Relaxed structures: Pm-3m RuAl(100) on Fm-3m TaN(100)

1 cell of RuAl(100) on 1 of TaN(100), with [001] along [011]; the film is strained by +4.2% and +4.2% in the plane and −3.2% along its normal. The learned potential PET-MAD placed the film on the substrate, for up to three pairs of terminations. DFT then relaxed up to 6 Å on each side of the interface, with the rest of the substrate held and the rest of the film rigid, and the same atoms of each slab alone.

The interface (4 Al, 6 N, 4 Ru and 6 Ta atoms), relaxed in r2SCAN+rVV10:
20
Lattice="3.1032 0 0 0 3.1032 0 0 0 38.4" pbc="T T F"
N 2.826 3.003 7.651
Ta 1.272 1.448 8.012
Ta 2.865 3.025 9.937
N 1.314 1.476 10.188
N 2.802 3.011 12.192
Ta 1.259 1.462 12.403
N 1.309 1.75 14.445
Ta 2.859 0.183 14.468
Ta 1.304 1.493 16.528
N 2.858 3.069 16.778
N 1.303 1.547 18.662
Ta 2.854 3.099 19.062
Ru 1.301 1.526 20.784
Al 2.851 3.08 22.297
Ru 1.298 1.528 23.689
Al 2.849 3.077 25.155
Ru 1.297 1.525 26.61
Al 2.85 3.077 27.995
Ru 1.296 1.522 29.571
Al 2.848 3.077 30.729

The strained slab of Pm-3m RuAl(100) alone (4 Al and 4 Ru atoms), relaxed in r2SCAN+rVV10:
8
Lattice="3.1032 0 0 0 3.1032 0 0 0 23.04" pbc="T T F"
Ru 1.291 1.502 6.645
Al 2.843 3.053 7.929
Ru 1.291 1.502 9.386
Al 2.842 3.053 10.83
Ru 1.291 1.501 12.271
Al 2.844 3.053 13.656
Ru 1.29 1.499 15.232
Al 2.842 3.053 16.39
